Relaxed point defects in Pb2ZrTiO6 (I4mm)

Each is one defect in a periodic cell, named by the atoms that it adds and removes. Nearby atoms may have rearranged, and its site needn't be the most stable one. Unless it was free, the lattice is the bulk crystal's, which may come from another functional.

Zr in place of one Pb atom (O36Pb11Ti6Zr7, charge +2), loosely relaxed in r2SCAN:
60
Lattice="8.5179 2.8393 -4.2139 -2.8393 8.5179 -4.2139 2.8393 8.5179 4.2139" pbc="T T T"
O 4.151 10.015 -6.783
Zr 5.695 11.363 -6.571
O 6.538 5.815 -4.798
O 2.752 8.441 -4.73
O 5.616 11.506 -4.61
Pb -0.05 8.398 -4.329
Pb 5.799 8.384 -4.296
Pb 3.057 11.3 -4.287
Pb 5.739 14.135 -4.194
Pb 8.458 17.047 -4.221
Zr 8.536 5.847 -3.843
O 4.429 7.051 -2.784
O 7.058 9.961 -2.777
O 7.193 4.457 -2.694
O 1.28 9.941 -2.696
O 4.279 9.999 -2.701
O -1.53 10.115 -2.709
O 1.271 12.737 -2.688
O 4.339 15.631 -2.676
O 4.372 4.268 -2.609
O 1.422 6.943 -2.599
O -1.352 7.052 -2.608
O 7.165 7.059 -2.613
O 4.294 12.729 -2.591
O 7.115 12.743 -2.603
O 7.162 15.72 -2.595
Zr 2.844 8.478 -2.473
Zr 2.754 2.865 -2.373
Ti 0.005 5.564 -2.44
Ti 5.723 11.339 -2.373
Zr 2.777 14.19 -2.441
Zr 8.639 14.21 -2.405
Ti 5.605 17.031 -2.355
Ti 5.667 5.663 -2.289
Ti -0.002 11.341 -2.338
Zr 8.514 8.604 -2.213
O 2.004 2.957 -0.554
O 0.006 5.13 -0.634
O 5.748 11.252 -0.557
O 5.677 5.678 -0.501
O 2.927 8.393 -0.517
O -0.056 11.283 -0.542
O 2.943 14.409 -0.48
O 8.546 8.695 -0.289
Pb 2.889 11.272 -0.217
Pb 5.452 14.223 -0.221
Pb 2.739 5.801 -0.109
Pb 0.031 8.574 -0.077
Pb 5.556 8.554 -0.08
Pb 8.485 11.326 0.044
O 1.489 12.83 1.216
O 4.209 12.798 1.231
O 1.476 9.857 1.329
O 4.195 9.894 1.372
O 1.465 7.128 1.474
O 4.22 7.183 1.548
O 1.301 4.181 1.647
O 7.069 9.901 1.683
Ti 2.842 8.556 1.828
O 2.836 8.642 3.642

Zr in place of one Pb atom (O36Pb11Ti6Zr7), loosely relaxed in r2SCAN:
60
Lattice="8.5179 2.8393 -4.2139 -2.8393 8.5179 -4.2139 2.8393 8.5179 4.2139" pbc="T T T"
O 4.111 10.048 -6.96
Zr 5.685 11.451 -6.738
O 2.828 8.632 -4.755
O 5.89 5.654 -4.663
O 5.665 11.32 -4.715
Pb 5.536 8.846 -4.473
Pb 8.342 11.452 -4.382
Zr 7.936 6.25 -4.305
Pb 0.055 8.682 -4.313
Pb 5.476 14.182 -4.313
Pb 8.356 17.158 -4.343
Pb 2.749 11.382 -4.239
O 7.398 4.633 -2.843
O 6.904 7.254 -2.834
O 4.479 4.169 -2.688
O 4.169 6.92 -2.692
O 1.242 7.166 -2.652
O 7.157 10.098 -2.651
O 4.217 12.709 -2.683
O 6.997 12.827 -2.721
O 1.238 12.871 -2.744
O 1.61 4.466 -2.592
O -1.575 6.814 -2.578
O 4.352 9.942 -2.646
O 1.503 10.108 -2.604
O 4.371 15.564 -2.586
O -1.11 9.727 -2.502
Zr 8.493 14.203 -2.481
O 7.249 15.84 -2.544
Zr 2.839 2.843 -2.372
Ti -0.014 5.678 -2.439
Ti 5.665 5.702 -2.437
Zr 2.841 8.507 -2.386
Zr 8.528 8.564 -2.401
Ti -0.063 11.375 -2.421
Ti 5.666 11.369 -2.355
Ti 5.668 17.039 -2.398
Zr 2.8 14.177 -2.267
O 5.814 5.729 -0.594
O -0.029 5.503 -0.476
O 5.72 11.424 -0.525
O 0.064 11.503 -0.506
O 2.915 2.656 -0.404
O 2.929 8.443 -0.415
O 8.582 8.385 -0.43
O 2.75 14.013 -0.298
Pb 2.854 5.775 -0.117
Pb 5.616 8.473 -0.058
Pb 2.785 11.243 -0.067
Pb 8.398 11.318 -0.12
Pb 5.636 14.186 -0.026
O 1.128 3.911 1.294
O 7.076 9.825 1.436
O 4.343 7.214 1.523
O 1.361 9.748 1.454
O 4.156 9.993 1.518
O 1.62 6.968 1.598
Ti 2.837 8.521 1.81
O 1.857 12.384 2.003
O 2.922 8.508 3.664

Zr in place of one Pb atom (O36Pb11Ti6Zr7, charge +2), relaxed in HSE06:
60
Lattice="8.5179 2.8393 -4.2139 -2.8393 8.5179 -4.2139 2.8393 8.5179 4.2139" pbc="T T T"
O 4.157 10.018 -6.788
Zr 5.694 11.367 -6.558
O 6.541 5.802 -4.813
O 2.763 8.457 -4.743
O 5.622 11.495 -4.615
Pb -0.053 8.396 -4.309
Pb 5.794 8.383 -4.272
Pb 3.062 11.298 -4.258
Pb 5.738 14.134 -4.169
Pb 8.457 17.037 -4.193
Zr 8.531 5.846 -3.836
O 4.435 7.056 -2.778
O 7.058 9.953 -2.759
O 7.198 4.463 -2.706
O 1.282 9.943 -2.707
O 4.278 9.997 -2.707
O -1.54 10.122 -2.723
O 1.274 12.743 -2.685
O 4.344 15.633 -2.676
O 4.369 4.267 -2.608
O 1.42 6.946 -2.614
O 7.18 7.048 -2.625
O -1.357 7.058 -2.615
O 4.3 12.736 -2.603
O 7.12 12.75 -2.602
O 7.168 15.712 -2.596
Zr 2.841 8.473 -2.47
Zr 2.75 2.86 -2.367
Ti 0.002 5.569 -2.442
Ti 5.727 11.342 -2.365
Zr 2.783 14.196 -2.441
Zr 8.647 14.209 -2.403
Ti 5.662 5.659 -2.286
Ti 0 11.343 -2.343
Ti 5.607 17.032 -2.348
Zr 8.512 8.601 -2.207
O 0.007 5.142 -0.663
O 2.008 2.947 -0.567
O -0.051 11.293 -0.567
O 5.741 11.262 -0.574
O 5.681 5.682 -0.518
O 2.923 8.394 -0.532
O 2.937 14.398 -0.495
O 8.549 8.678 -0.298
Pb 2.886 11.271 -0.209
Pb 5.433 14.219 -0.2
Pb 2.737 5.797 -0.082
Pb 0.028 8.581 -0.054
Pb 5.551 8.557 -0.058
Pb 8.484 11.322 0.076
O 1.492 12.825 1.217
O 4.208 12.796 1.234
O 1.477 9.858 1.321
O 4.192 9.895 1.368
O 1.459 7.124 1.474
O 4.22 7.182 1.539
O 1.291 4.18 1.62
O 7.069 9.904 1.682
Ti 2.84 8.553 1.831
O 2.839 8.652 3.616

Zr in place of one Pb atom (O36Pb11Ti6Zr7, charge +1, atomic moments summing to 0.9 μB), loosely relaxed in HSE06:
60
Lattice="8.5179 2.8393 -4.2139 -2.8393 8.5179 -4.2139 2.8393 8.5179 4.2139" pbc="T T T"
O 4.124 10.042 -6.805
Zr 5.672 11.381 -6.588
O 6.501 5.806 -4.788
O 2.812 8.522 -4.762
O 5.61 11.491 -4.635
Pb -0.037 8.352 -4.279
Pb 5.806 8.384 -4.281
Pb 3.066 11.263 -4.285
Pb 5.744 14.143 -4.184
Pb 8.521 17.016 -4.204
Zr 8.521 5.876 -3.816
O 4.447 7.068 -2.782
O 7.062 9.952 -2.788
O 7.19 4.489 -2.701
O 1.458 7.009 -2.694
O -1.417 7.104 -2.677
O 1.3 9.962 -2.722
O 4.296 10.003 -2.733
O -1.549 10.129 -2.726
O 1.258 12.762 -2.678
O 4.334 15.639 -2.661
O 4.378 4.263 -2.607
O 7.167 7.048 -2.588
O 4.301 12.735 -2.611
O 7.11 12.736 -2.645
O 7.148 15.711 -2.62
Zr 2.859 8.481 -2.466
Zr 2.787 14.193 -2.453
Ti 0.006 5.567 -2.392
Ti -0.004 11.332 -2.366
Ti 5.725 11.34 -2.386
Zr 8.632 14.201 -2.391
Ti 5.624 17.034 -2.362
Zr 2.756 2.852 -2.333
Ti 5.659 5.663 -2.284
Zr 8.515 8.603 -2.225
O -0.069 11.248 -0.589
O 5.778 11.237 -0.602
O 2.073 2.964 -0.511
O 0.01 5.088 -0.536
O 5.669 5.688 -0.513
O 2.923 8.391 -0.528
O 2.919 14.352 -0.497
O 8.515 8.689 -0.312
Pb 2.875 11.327 -0.183
Pb 5.433 14.199 -0.168
Pb 2.73 5.775 -0.059
Pb 0.031 8.597 -0.076
Pb 5.566 8.57 -0.045
Pb 8.454 11.307 0.056
O 4.273 12.749 1.209
O 1.44 12.752 1.182
O 1.457 9.843 1.323
O 4.19 9.901 1.384
O 1.467 7.122 1.478
O 4.22 7.186 1.558
O 1.295 4.176 1.665
O 7.066 9.9 1.65
Ti 2.84 8.563 1.831
O 2.816 8.696 3.609

Zr in place of one Pb atom (O36Pb11Ti6Zr7), loosely relaxed in HSE06:
60
Lattice="8.5179 2.8393 -4.2139 -2.8393 8.5179 -4.2139 2.8393 8.5179 4.2139" pbc="T T T"
O 4.153 10.016 -6.958
Zr 5.71 11.404 -6.742
O 2.872 8.619 -4.799
O 5.729 5.644 -4.657
O 5.696 11.295 -4.746
Pb 5.491 8.893 -4.456
Pb 5.402 14.203 -4.369
Pb 8.329 17.126 -4.351
Pb 0.078 8.601 -4.267
Pb 2.653 11.476 -4.297
Pb 8.317 11.482 -4.348
Pb 2.766 5.7 -4.172
Zr 7.786 6.215 -4.187
O 7.416 4.553 -2.857
O 4.44 4.122 -2.666
O 4.138 6.96 -2.679
O 1.283 7.144 -2.667
O 6.909 7.343 -2.673
O 1.513 10.107 -2.65
O 4.235 12.681 -2.658
O 7 12.806 -2.725
O 1.252 12.851 -2.736
O 1.561 4.426 -2.604
Ti 5.738 5.749 -2.569
O -1.499 6.834 -2.613
O -1.095 9.719 -2.561
O 4.422 9.915 -2.64
O 7.192 10.145 -2.647
O 4.411 15.565 -2.605
O 7.24 15.827 -2.586
Zr 2.827 2.833 -2.358
Ti -0.032 5.637 -2.355
Zr 2.838 8.54 -2.368
Zr 8.542 8.601 -2.43
Ti -0.107 11.37 -2.423
Zr 8.466 14.209 -2.444
Ti 5.661 17.033 -2.399
Ti 5.656 11.393 -2.336
Zr 2.819 14.17 -2.286
O 5.844 5.703 -0.551
O 0.019 11.448 -0.576
O -0.022 5.585 -0.484
O 8.629 8.425 -0.457
O 5.694 11.398 -0.548
O 2.949 2.699 -0.412
O 2.926 8.511 -0.421
O 2.788 14.046 -0.344
Pb 2.959 5.783 -0.13
Pb 5.627 8.396 -0.1
Pb 8.361 11.309 -0.068
Pb 2.8 11.241 -0.019
O 1.165 3.916 1.349
O 4.357 7.21 1.5
O 1.375 9.759 1.501
O 7.093 9.805 1.455
O 4.144 9.969 1.532
O 1.678 6.963 1.562
Ti 2.837 8.533 1.828
O 1.769 12.461 1.963
O 2.945 8.455 3.635

One interstitial Ti atom (O36Pb12Ti7Zr6, charge +4), loosely relaxed in r2SCAN:
61
Lattice="8.5179 2.8393 -4.2139 -2.8393 8.5179 -4.2139 2.8393 8.5179 4.2139" pbc="T T T"
O 4.194 9.937 -6.92
Zr 5.701 11.34 -6.501
O 2.919 8.587 -4.708
O 5.776 5.725 -4.613
O 5.561 11.269 -4.554
Pb 8.005 17.43 -4.413
Pb 8.352 5.604 -4.291
Pb -0.135 8.294 -4.307
Pb 5.626 8.446 -4.268
Pb 2.978 11.285 -4.292
Pb 5.864 14.367 -4.346
O 4.298 4.281 -2.761
O 1.439 4.325 -2.67
O 7.059 4.274 -2.694
O 1.343 6.999 -2.75
O 4.287 7.012 -2.69
O 1.346 9.949 -2.654
O -1.405 9.961 -2.658
O 7.055 9.972 -2.688
O 4.322 12.729 -2.667
O 7.081 12.753 -2.697
Zr 2.951 14.268 -2.651
O 4.362 15.708 -2.704
O 7.064 15.69 -2.655
O 7.051 7.021 -2.627
O -1.352 7.051 -2.643
Ti -0.062 11.251 -2.637
Zr 2.788 8.446 -2.467
Zr 8.498 8.492 -2.523
O 4.233 9.99 -2.54
Ti 5.762 11.392 -2.52
Ti 5.665 5.661 -2.384
O 1.41 12.745 -2.421
Zr 2.859 2.857 -2.293
Ti 0.023 5.653 -2.339
Zr 8.532 14.189 -2.347
Ti 5.685 17.057 -2.298
O 5.644 11.274 -0.563
O 2.722 14.133 -0.558
O 0.008 5.613 -0.54
O 5.615 5.585 -0.542
O 8.606 8.529 -0.485
O 0.08 11.448 -0.521
Ti 1.47 12.724 -0.526
O 2.793 8.575 -0.445
Pb 3.404 10.864 -0.364
O 2.93 2.924 -0.323
Pb 2.845 5.736 -0.074
Pb 0.171 8.583 -0.065
Pb 5.913 8.612 -0.131
Pb 5.655 14.074 -0.062
Pb 8.456 11.45 -0.049
O 1.502 12.781 1.387
O 1.513 7.102 1.525
O 4.236 7.143 1.483
O 4.273 9.88 1.49
O 7.158 9.903 1.533
O 1.48 4.202 1.558
O 1.437 9.826 1.623
Ti 2.865 8.506 1.808
O 2.874 8.408 3.671

One interstitial Ti atom (O36Pb12Ti7Zr6, charge +2, atomic moments summing to 1.7 μB), loosely relaxed in r2SCAN:
61
Lattice="8.5179 2.8393 -4.2139 -2.8393 8.5179 -4.2139 2.8393 8.5179 4.2139" pbc="T T T"
O 4.163 9.94 -6.864
Zr 5.682 11.36 -6.524
O 2.878 8.596 -4.706
O 5.712 5.654 -4.618
O 5.558 11.3 -4.575
Pb 7.959 17.504 -4.539
Pb 5.837 14.374 -4.355
Pb 8.371 5.61 -4.27
Pb -0.113 8.346 -4.279
Pb 5.61 8.527 -4.27
Pb 2.96 11.33 -4.262
O 1.368 7.008 -2.757
O 1.43 4.318 -2.681
O 4.296 4.293 -2.699
O 7.036 4.301 -2.68
O 4.285 7.037 -2.688
O 7.02 7.04 -2.688
O 6.99 9.957 -2.698
O 4.316 12.762 -2.673
O 7.082 12.761 -2.744
O -1.347 7.116 -2.628
O 1.307 9.912 -2.626
O -1.446 10.005 -2.641
O 4.23 10.007 -2.605
Ti -0.057 11.315 -2.586
Zr 2.9 14.274 -2.593
O 4.282 15.744 -2.649
O 6.989 15.665 -2.636
Zr 2.787 8.469 -2.456
Zr 8.465 8.517 -2.527
Ti 5.751 11.422 -2.506
O 1.386 12.726 -2.504
Ti 5.646 5.691 -2.384
Zr 8.511 14.228 -2.35
Zr 2.84 2.87 -2.27
Ti -0.012 5.663 -2.338
Ti 5.669 17.068 -2.301
O 5.726 11.369 -0.585
O 0.018 5.674 -0.522
O 5.633 5.659 -0.533
O 8.45 8.484 -0.479
O 0.023 11.415 -0.53
Ti 1.406 12.786 -0.475
O 2.756 14.185 -0.517
O 2.74 8.489 -0.427
Pb 3.388 10.903 -0.364
O 2.88 2.889 -0.317
Pb 5.936 8.637 -0.146
Pb 0.173 8.658 -0.112
Pb 8.418 11.5 -0.059
Pb 5.602 14.086 -0.064
Pb 2.827 5.817 -0.049
O 4.172 7.13 1.518
O 7.128 9.925 1.526
O 1.481 12.833 1.531
O 1.419 4.215 1.574
O 1.469 7.115 1.585
O 1.425 9.856 1.584
O 4.251 9.888 1.578
Ti 2.858 8.563 1.812
O 2.861 8.499 3.684

One interstitial Ti atom (O36Pb12Ti7Zr6, atomic moments summing to 1.7 μB), loosely relaxed in r2SCAN:
61
Lattice="8.5179 2.8393 -4.2139 -2.8393 8.5179 -4.2139 2.8393 8.5179 4.2139" pbc="T T T"
O 4.162 9.923 -6.787
Zr 5.683 11.331 -6.552
O 2.878 8.625 -4.664
O 5.61 5.583 -4.63
O 5.541 11.323 -4.588
Pb 7.929 17.462 -4.544
Pb 5.835 14.343 -4.359
Pb -0.139 8.374 -4.262
Pb 5.606 8.513 -4.293
Pb 2.994 11.312 -4.275
O 7.025 7.029 -2.787
O 7.098 12.758 -2.791
O 1.45 4.277 -2.728
O 7.064 4.304 -2.696
O 1.386 7.007 -2.743
O 4.315 7.054 -2.683
O 7.013 9.942 -2.747
O -1.45 9.965 -2.674
O 4.322 12.765 -2.652
O 4.312 4.297 -2.632
O -1.339 7.097 -2.606
Zr 8.447 8.488 -2.553
O 1.357 9.933 -2.571
O 4.257 9.993 -2.628
Zr 2.912 14.279 -2.563
O 6.97 15.657 -2.615
O 4.261 15.764 -2.562
Ti 0.008 11.321 -2.519
Ti 5.774 11.424 -2.535
O 1.422 12.776 -2.498
Ti 0.012 5.643 -2.39
Ti 5.677 5.68 -2.384
Zr 2.793 8.436 -2.445
Zr 8.512 14.217 -2.379
Ti 5.661 17.066 -2.268
Zr 2.856 2.852 -2.245
O 0.076 5.635 -0.551
O 5.89 11.474 -0.615
O 5.737 5.726 -0.53
O 8.356 8.404 -0.505
Ti 1.422 12.711 -0.518
O 2.725 14.175 -0.491
O 2.73 8.451 -0.408
Pb 3.482 10.879 -0.355
O -0.037 11.417 -0.438
O 2.872 2.863 -0.318
Pb 0.176 8.626 -0.117
Pb 5.928 8.598 -0.136
Pb 8.41 11.518 -0.089
Pb 5.683 14.054 -0.08
Pb -0.012 2.738 -0.042
Pb 2.8 5.783 -0.048
O 4.169 7.113 1.505
O 7.127 9.924 1.502
O 1.474 12.797 1.453
O 1.431 4.213 1.581
O 1.459 7.075 1.58
O 1.407 9.819 1.601
Ti 2.864 8.556 1.827
O 4.234 9.855 1.783
O 2.851 8.429 3.71

One interstitial Ti atom (O36Pb12Ti7Zr6, charge +1, atomic moments summing to 2.5 μB), loosely relaxed in r2SCAN:
61
Lattice="8.5179 2.8393 -4.2139 -2.8393 8.5179 -4.2139 2.8393 8.5179 4.2139" pbc="T T T"
O 4.165 9.922 -6.86
Zr 5.689 11.347 -6.517
O 2.89 8.601 -4.684
O 5.661 5.611 -4.61
O 5.557 11.297 -4.562
Pb 7.975 17.502 -4.534
Pb 5.876 14.382 -4.366
Pb -0.126 8.376 -4.255
Pb 5.615 8.506 -4.266
Pb 2.969 11.319 -4.24
O 1.376 7.005 -2.755
O 1.439 4.304 -2.7
O 4.309 4.293 -2.66
O 7.041 4.284 -2.684
O 4.304 7.036 -2.681
O 7.034 7.034 -2.728
O 6.996 9.942 -2.709
O -1.466 9.961 -2.651
O 7.083 12.735 -2.703
O -1.349 7.094 -2.622
O 1.342 9.915 -2.595
O 4.239 9.986 -2.596
O 4.311 12.733 -2.64
O 1.41 12.784 -2.619
Zr 2.912 14.261 -2.559
O 4.292 15.745 -2.621
O 6.989 15.654 -2.604
Zr 8.471 8.512 -2.546
Ti 0.004 11.325 -2.537
Ti 5.762 11.416 -2.503
Ti -0.016 5.634 -2.372
Ti 5.681 5.684 -2.382
Zr 2.798 8.443 -2.429
Zr 8.532 14.226 -2.351
Zr 2.859 2.85 -2.283
Ti 5.676 17.061 -2.279
O 5.747 11.363 -0.578
O 0.037 5.658 -0.545
O 5.719 5.702 -0.541
O 8.457 8.436 -0.496
Ti 1.363 12.728 -0.54
O 2.734 14.157 -0.495
O 2.831 2.825 -0.354
O 2.744 8.499 -0.407
Pb 3.415 10.92 -0.364
O -0.048 11.366 -0.436
Pb 5.953 8.594 -0.13
Pb 0.173 8.664 -0.112
Pb 8.443 11.539 -0.074
Pb 5.641 14.083 -0.056
Pb -0.014 2.749 -0.037
Pb 2.844 5.737 -0.025
O 4.199 7.133 1.502
O 7.139 9.905 1.527
O 1.489 12.81 1.535
O 1.418 4.204 1.555
O 1.489 7.08 1.591
O 1.412 9.822 1.599
O 4.246 9.878 1.577
Ti 2.871 8.546 1.788
O 2.866 8.466 3.675

One interstitial Ti atom (O36Pb12Ti7Zr6, charge +3, atomic moments summing to 0.8 μB), loosely relaxed in r2SCAN:
61
Lattice="8.5179 2.8393 -4.2139 -2.8393 8.5179 -4.2139 2.8393 8.5179 4.2139" pbc="T T T"
O 4.175 9.937 -6.877
Zr 5.699 11.326 -6.52
O 2.905 8.584 -4.704
O 5.75 5.652 -4.623
O 5.564 11.275 -4.574
Pb 7.968 17.492 -4.537
Pb 5.866 14.363 -4.357
Pb 8.352 5.579 -4.296
Pb -0.125 8.297 -4.323
Pb 5.628 8.479 -4.275
Pb 2.993 11.294 -4.294
O 1.355 6.995 -2.763
O 1.446 4.32 -2.684
O 4.31 4.272 -2.728
O 7.073 4.287 -2.684
O 4.287 7.002 -2.698
O 7.028 7.024 -2.682
O 7.044 9.955 -2.716
O 4.321 12.713 -2.657
O 7.096 12.748 -2.741
O 4.331 15.712 -2.656
O -1.331 7.066 -2.638
O 1.361 9.948 -2.621
O -1.4 9.968 -2.642
O 4.27 9.957 -2.584
Ti -0.05 11.262 -2.603
Zr 2.939 14.257 -2.63
O 7.029 15.662 -2.647
Zr 2.794 8.434 -2.468
Zr 8.483 8.476 -2.539
Ti 5.778 11.396 -2.518
Ti 0.025 5.655 -2.35
Ti 5.664 5.66 -2.389
O 1.406 12.748 -2.425
Zr 8.526 14.199 -2.358
Zr 2.855 2.857 -2.266
Ti 5.695 17.053 -2.298
O 5.751 11.327 -0.589
O 0.039 5.639 -0.546
O 5.644 5.616 -0.54
O 8.475 8.476 -0.492
O 0.065 11.43 -0.518
Ti 1.437 12.764 -0.496
O 2.741 14.155 -0.543
O 2.761 8.477 -0.438
Pb 3.426 10.859 -0.395
O 2.924 2.905 -0.304
Pb 2.851 5.785 -0.064
Pb 0.185 8.593 -0.089
Pb 5.963 8.607 -0.138
Pb 5.648 14.06 -0.073
Pb 8.422 11.46 -0.048
O 1.504 12.781 1.433
O 4.214 7.126 1.506
O 7.146 9.906 1.534
O 1.461 4.195 1.588
O 1.5 7.088 1.586
O 1.442 9.827 1.59
O 4.279 9.875 1.565
Ti 2.888 8.55 1.803
O 2.905 8.481 3.673

One interstitial Ti atom (O36Pb12Ti7Zr6, charge +4), loosely relaxed in HSE06:
61
Lattice="8.5179 2.8393 -4.2139 -2.8393 8.5179 -4.2139 2.8393 8.5179 4.2139" pbc="T T T"
O 4.204 9.927 -6.919
Zr 5.701 11.343 -6.495
O 2.907 8.584 -4.722
O 5.775 5.718 -4.629
O 5.57 11.271 -4.562
Pb 7.995 17.422 -4.404
Pb 8.337 5.603 -4.269
Pb -0.135 8.292 -4.277
Pb 2.982 11.292 -4.255
Pb 5.869 14.368 -4.321
Pb 5.63 8.448 -4.239
O 1.442 4.32 -2.663
O 4.302 4.276 -2.749
O 7.055 4.27 -2.689
O 1.345 7.003 -2.74
O 4.287 7.017 -2.684
O 1.336 9.946 -2.669
O -1.407 9.965 -2.652
O 7.05 9.965 -2.69
O 4.331 12.74 -2.692
O 7.082 12.748 -2.696
O 4.358 15.707 -2.71
O 7.061 15.682 -2.656
O 7.052 7.023 -2.628
O -1.352 7.058 -2.641
O 4.231 9.991 -2.559
Ti -0.065 11.252 -2.639
Zr 2.95 14.264 -2.648
Zr 2.792 8.459 -2.464
Zr 8.502 8.49 -2.521
Ti 5.757 11.391 -2.512
Ti 5.664 5.668 -2.374
O 1.415 12.745 -2.427
Zr 8.536 14.184 -2.354
Zr 2.86 2.858 -2.28
Ti 0.026 5.654 -2.333
Ti 5.681 17.05 -2.29
O -0.005 5.612 -0.554
O 5.626 5.596 -0.55
O 5.626 11.276 -0.577
O 2.722 14.12 -0.574
O 8.622 8.534 -0.502
O 2.806 8.59 -0.459
O 0.094 11.459 -0.546
Ti 1.464 12.738 -0.54
Pb 3.402 10.856 -0.353
O 2.927 2.909 -0.328
Pb 2.844 5.745 -0.061
Pb 5.922 8.62 -0.11
Pb 0.178 8.591 -0.042
Pb 8.453 11.46 -0.038
Pb 5.648 14.067 -0.034
O 1.499 12.783 1.359
O 1.476 4.2 1.533
O 1.515 7.094 1.501
O 4.241 7.142 1.464
O 4.265 9.889 1.484
O 7.161 9.908 1.537
O 1.442 9.82 1.612
Ti 2.863 8.493 1.814
O 2.868 8.391 3.653

One interstitial Ti atom (O36Pb12Ti7Zr6, charge +3, atomic moments summing to 0.9 μB), loosely relaxed in HSE06:
61
Lattice="8.5179 2.8393 -4.2139 -2.8393 8.5179 -4.2139 2.8393 8.5179 4.2139" pbc="T T T"
O 4.179 9.932 -6.88
Zr 5.698 11.331 -6.514
O 2.893 8.576 -4.715
O 5.751 5.65 -4.637
O 5.572 11.276 -4.583
Pb 7.95 17.497 -4.53
Pb 8.345 5.576 -4.272
Pb -0.126 8.293 -4.294
Pb 2.994 11.293 -4.259
Pb 5.874 14.372 -4.343
Pb 5.624 8.486 -4.247
O 1.356 6.994 -2.757
O 1.451 4.311 -2.681
O 4.313 4.267 -2.716
O 7.068 4.286 -2.681
O 4.283 7.002 -2.696
O 7.028 7.028 -2.685
O 7.044 9.95 -2.724
O 4.326 12.717 -2.677
O 7.096 12.745 -2.742
O 4.327 15.715 -2.667
O 7.03 15.661 -2.65
O -1.337 7.065 -2.643
O 1.355 9.943 -2.632
O -1.401 9.965 -2.637
O 4.266 9.956 -2.597
Ti -0.055 11.258 -2.603
Zr 2.94 14.255 -2.625
Zr 2.795 8.442 -2.46
Zr 8.489 8.479 -2.539
Ti 5.78 11.394 -2.514
Ti 5.663 5.669 -2.377
O 1.409 12.745 -2.437
Zr 8.529 14.194 -2.362
Zr 2.858 2.854 -2.252
Ti 0.024 5.653 -2.344
Ti 5.692 17.047 -2.285
O 0.027 5.632 -0.561
O 5.742 11.325 -0.607
O 2.745 14.143 -0.56
O 5.647 5.625 -0.549
O 2.774 8.486 -0.451
O 8.486 8.481 -0.508
O 0.066 11.436 -0.54
Ti 1.438 12.765 -0.506
Pb 3.436 10.851 -0.385
O 2.922 2.893 -0.309
Pb 0.19 8.603 -0.07
Pb 5.979 8.614 -0.119
Pb 2.853 5.801 -0.041
Pb 8.413 11.475 -0.036
Pb 5.643 14.057 -0.045
O 1.5 12.782 1.417
O 4.22 7.128 1.494
O 7.15 9.909 1.538
O 1.455 4.188 1.567
O 1.502 7.087 1.567
O 1.448 9.826 1.579
O 4.278 9.88 1.559
Ti 2.886 8.543 1.809
O 2.898 8.478 3.655

One interstitial Ti atom (O36Pb12Ti7Zr6, charge +2, atomic moments summing to 1.6 μB), loosely relaxed in HSE06:
61
Lattice="8.5179 2.8393 -4.2139 -2.8393 8.5179 -4.2139 2.8393 8.5179 4.2139" pbc="T T T"
O 4.173 9.933 -6.855
Zr 5.68 11.357 -6.517
O 2.854 8.576 -4.713
O 5.708 5.644 -4.622
O 5.575 11.31 -4.584
Pb 7.949 17.501 -4.528
Pb 8.362 5.615 -4.255
Pb -0.113 8.338 -4.256
Pb 5.843 14.374 -4.332
Pb 5.608 8.53 -4.247
Pb 2.962 11.344 -4.234
O 1.426 4.321 -2.672
O 4.291 4.293 -2.686
O 7.04 4.302 -2.675
O 1.352 7.003 -2.748
O 4.275 7.041 -2.685
O 7.015 7.045 -2.701
O 6.993 9.951 -2.702
O 4.317 12.758 -2.694
O 7.093 12.761 -2.743
O 4.286 15.741 -2.663
O -1.34 7.11 -2.629
O 1.303 9.923 -2.644
O -1.443 10.004 -2.647
O 4.225 10.001 -2.624
Ti -0.063 11.311 -2.595
O 1.385 12.738 -2.555
Zr 2.9 14.272 -2.599
O 6.991 15.66 -2.646
Zr 2.777 8.467 -2.453
Zr 8.465 8.514 -2.529
Ti 5.761 11.426 -2.506
Ti 5.643 5.699 -2.371
Zr 2.84 2.87 -2.253
Ti -0.022 5.657 -2.319
Zr 8.52 14.233 -2.339
Ti 5.669 17.063 -2.284
O 0.027 11.423 -0.569
O 5.731 11.375 -0.608
O 0.005 5.669 -0.534
O 5.641 5.675 -0.547
O 8.458 8.482 -0.502
Ti 1.412 12.783 -0.484
O 2.76 14.17 -0.544
O 2.737 8.509 -0.445
Pb 3.401 10.89 -0.353
O 2.876 2.88 -0.319
Pb 5.951 8.638 -0.121
Pb 0.174 8.661 -0.092
Pb 2.835 5.82 -0.027
Pb 8.414 11.518 -0.031
Pb 5.588 14.083 -0.035
O 4.183 7.144 1.495
O 7.131 9.929 1.53
O 1.421 4.21 1.551
O 1.475 7.108 1.578
O 1.424 9.852 1.572
O 4.25 9.896 1.586
O 1.472 12.836 1.562
Ti 2.861 8.566 1.819
O 2.854 8.484 3.663
